Relaxed surfaces of K2CoSi3O9 (P63/m)

Miller indices refer to the conventional cell with roughly a = 6.7 Å, c = 9.7 Å. A slab's termination, or an adsorbate's site, needn't be the most stable one. Unless it was free, the lattice is the bulk crystal's, which may come from another functional.

A (10-12) slab (4 Co, 8 K, 36 O and 12 Si atoms, net moment 4 μB), relaxed in r2SCAN+U with the first 36 atoms held:
60
Lattice="6.6478 0 0 0 15.0676 0 0 0 24.9972" pbc="T T F"
Co 0 6.269 10.642
O 0.833 7.938 10.61
O 2.197 10.084 10.601
Co 3.324 13.802 10.642
O 4.451 2.454 10.683
O 5.814 4.599 10.674
O 4.03 12.077 10.722
O 4.773 9.658 10.961
Si 2.965 1.919 11.134
O 5.108 7.003 11.399
K 0 11.986 11.465
O 4.864 14.425 11.493
Si 1.653 8.882 11.616
Si 4.636 8.407 12.017
O 3.002 8.166 12.22
K 3.324 5.152 12.295
O 0.706 5.9 12.33
O 2.49 13.49 12.282
O 2.618 2.237 12.667
K 0 2.985 12.703
O 0.833 9.715 12.715
O 0.322 15.04 12.777
Si 5.336 14.799 12.98
Si 1.671 14.323 13.382
O 5.108 8.78 13.504
K 3.324 11.219 13.532
O 4.864 1.134 13.599
Si 0.359 6.219 13.863
O 5.199 13.548 14.036
O 4.157 3.539 14.323
O 5.521 5.684 14.315
O 5.942 11.129 14.276
O 2.49 0.199 14.388
Co 3.324 1.869 14.355
Co 0 9.403 14.355
O 1.127 13.122 14.396
O 1.423 3.486 7.89
O 5.799 3.044 8.44
K 6.138 9.04 8.503
O 3.994 10.454 8.545
K 0.66 1.092 8.568
O 3.592 4.424 9.163
Si 1.981 4.131 9.256
O 1.285 5.561 9.61
Si 4.967 3.664 9.651
Si 3.7 10.585 10.07
O 2.644 0.47 10.413
O 1.861 2.98 10.459
O 1.465 5.156 14.534
O 0.68 7.667 14.586
Si 6.272 12.621 14.927
Si 5.006 4.473 15.345
O 2.041 2.575 15.389
Si 1.344 4.006 15.739
O 6.382 3.712 15.828
K 2.673 7.047 16.416
O 5.976 12.752 16.451
K 3.824 14.148 16.494
O 4.174 5.09 16.558
O 1.902 4.654 17.104

A (10-12) slab (4 Co, 8 K, 36 O and 12 Si atoms), relaxed in r2SCAN+U with the first 36 atoms held:
60
Lattice="6.6478 0 0 0 15.0676 0 0 0 24.9972" pbc="T T F"
O 4.451 2.454 9.433
O 5.814 4.599 9.425
Co 0 6.269 9.392
O 0.833 7.938 9.36
O 2.197 10.084 9.352
Co 3.324 13.802 9.392
O 4.03 12.077 9.472
O 4.773 9.658 9.711
Si 2.965 1.919 9.884
O 5.108 7.003 10.149
K 0 11.986 10.215
O 4.864 14.425 10.244
Si 1.653 8.882 10.366
Si 4.636 8.407 10.767
K 3.324 5.152 11.045
O 3.002 8.166 10.971
O 2.49 13.49 11.033
O 0.706 5.9 11.08
O 2.618 2.237 11.418
K 0 2.985 11.453
O 0.833 9.715 11.465
O 0.322 15.04 11.527
Si 5.336 14.799 11.731
Si 1.671 14.323 12.132
O 4.864 1.134 12.349
O 5.108 8.78 12.254
K 3.324 11.219 12.283
Si 0.359 6.219 12.614
O 5.199 13.548 12.787
O 5.942 11.129 13.026
O 2.49 0.199 13.138
Co 3.324 1.869 13.106
O 4.157 3.539 13.073
O 5.521 5.684 13.065
Co 0 9.403 13.106
O 1.127 13.122 13.146
O 1.428 3.548 6.577
O 5.808 3.05 7.197
K 0.708 1.121 7.279
K 6.152 9.067 7.25
O 4.001 10.449 7.296
O 3.591 4.439 7.905
Si 1.98 4.131 7.977
Si 4.961 3.662 8.399
O 1.273 5.568 8.351
Si 3.701 10.586 8.819
O 2.658 0.465 9.15
O 1.866 2.962 9.144
O 0.666 7.673 13.348
O 1.458 5.176 13.355
Si 6.27 12.62 13.68
O 2.052 2.569 14.148
Si 5.011 4.475 14.099
Si 1.344 4.007 14.521
O 6.382 3.698 14.591
K 2.618 7.016 15.218
O 5.97 12.756 15.202
K 3.82 14.138 15.248
O 4.165 5.087 15.301
O 1.896 4.589 15.921
